Relaxed surfaces of Sc5Sb2Te2 (Cmce)

Miller indices refer to the conventional cell with roughly a = 14.6 Å, b = 7.7 Å, c = 7.7 Å. A slab's termination, or an adsorbate's site, needn't be the most stable one. Unless it was free, the lattice is the bulk crystal's, which may come from another functional.

A (211) slab (20 Sb, 50 Sc and 20 Te atoms), relaxed in r2SCAN+rVV10:
90
Lattice="10.8061 0 0 -0.0338 18.0416 0 0 0 25.5748" pbc="T T F"
Sb 2.807 7.159 7.334
Te 7.984 1.393 7.956
Sc 1.194 9.378 8.035
Te 2.889 1.474 8.102
Sc 2.826 4.359 8.235
Sc 4.422 9.482 8.206
Sb 3.839 15.547 8.44
Sb 6.934 15.464 8.437
Sc 5.428 18.017 8.378
Sc 5.412 6.443 8.525
Sc 0.04 6.516 8.472
Te 2.649 11.719 8.684
Te 7.956 11.403 8.826
Sc 5.333 12.98 8.789
Sb 8.137 5.663 8.911
Sc 8.127 8.507 9.324
Sc 9.733 3.184 9.464
Sc 6.362 3.28 9.498
Sb 10.768 14.835 9.481
Sc 8.834 17.124 9.705
Sc 1.856 17.078 9.805
Sc 10.735 11.881 10.259
Sc 2.692 7.429 10.352
Te 10.777 8.776 10.442
Sb 1.078 4.843 10.539
Sc 8.091 13.869 10.524
Te 5.486 8.556 10.572
Sc 2.648 13.95 10.553
Sb 4.286 4.889 10.667
Sc 2.691 2.328 10.922
Te 10.795 0.869 11.046
Te 5.431 0.899 11.1
Sc 5.361 16.063 11.085
Sc 3.665 10.734 11.403
Sc 6.998 10.808 11.576
Sb 5.356 13.251 11.56
Sb 8.131 3.805 11.798
Sc 9.739 6.298 11.782
Sc 6.553 6.193 11.859
Sc -0.029 14.769 12.412
Te 8.066 16.138 12.41
Sc 8.128 1.006 12.488
Te 2.654 16.16 12.464
Sc 5.386 3.236 12.787
Sc 10.789 3.236 12.787
Sb 1.57 12.24 12.752
Sb 9.169 12.274 12.823
Sc 2.644 5.467 13.087
Te 8.084 8.354 13.111
Te 2.672 8.376 13.164
Sc 10.767 9.745 13.162
Sc 4.219 0.279 13.716
Sc 1.033 0.174 13.793
Sb 2.641 2.667 13.777
Sb 5.383 11.263 14.015
Sc 3.741 13.706 13.999
Sc 7.073 13.78 14.171
Te 5.342 5.573 14.475
Te 10.783 5.603 14.529
Sc 5.378 8.451 14.49
Sc 8.081 4.144 14.652
Sb 6.487 1.583 14.908
Sb 9.694 1.63 15.035
Sc 8.09 10.564 15.022
Te 5.252 15.958 15.003
Sc 2.648 10.645 15.05
Te 10.768 15.738 15.133
Sc 8.047 17.085 15.223
Sc 0.004 12.633 15.316
Sc 8.883 7.436 15.769
Sc 1.905 7.39 15.87
Sc 4.411 3.192 16.077
Sc 1.039 3.288 16.111
Sb 10.777 9.679 16.094
Sc 2.611 16.007 16.251
Sb 2.635 0.809 16.664
Te 2.783 13.111 16.748
Sc 5.406 11.534 16.786
Te 8.089 12.795 16.89
Sc 5.36 0.03 17.05
Sb 3.804 9.05 17.138
Sb 6.9 8.966 17.135
Sc 10.699 17.998 17.103
Sc 5.311 6.497 17.197
Sc 7.947 2.114 17.34
Sc 6.316 15.032 17.369
Te 7.884 4.998 17.473
Sc 9.544 15.136 17.54
Te 2.788 5.079 17.619
Sb 7.932 17.355 18.241
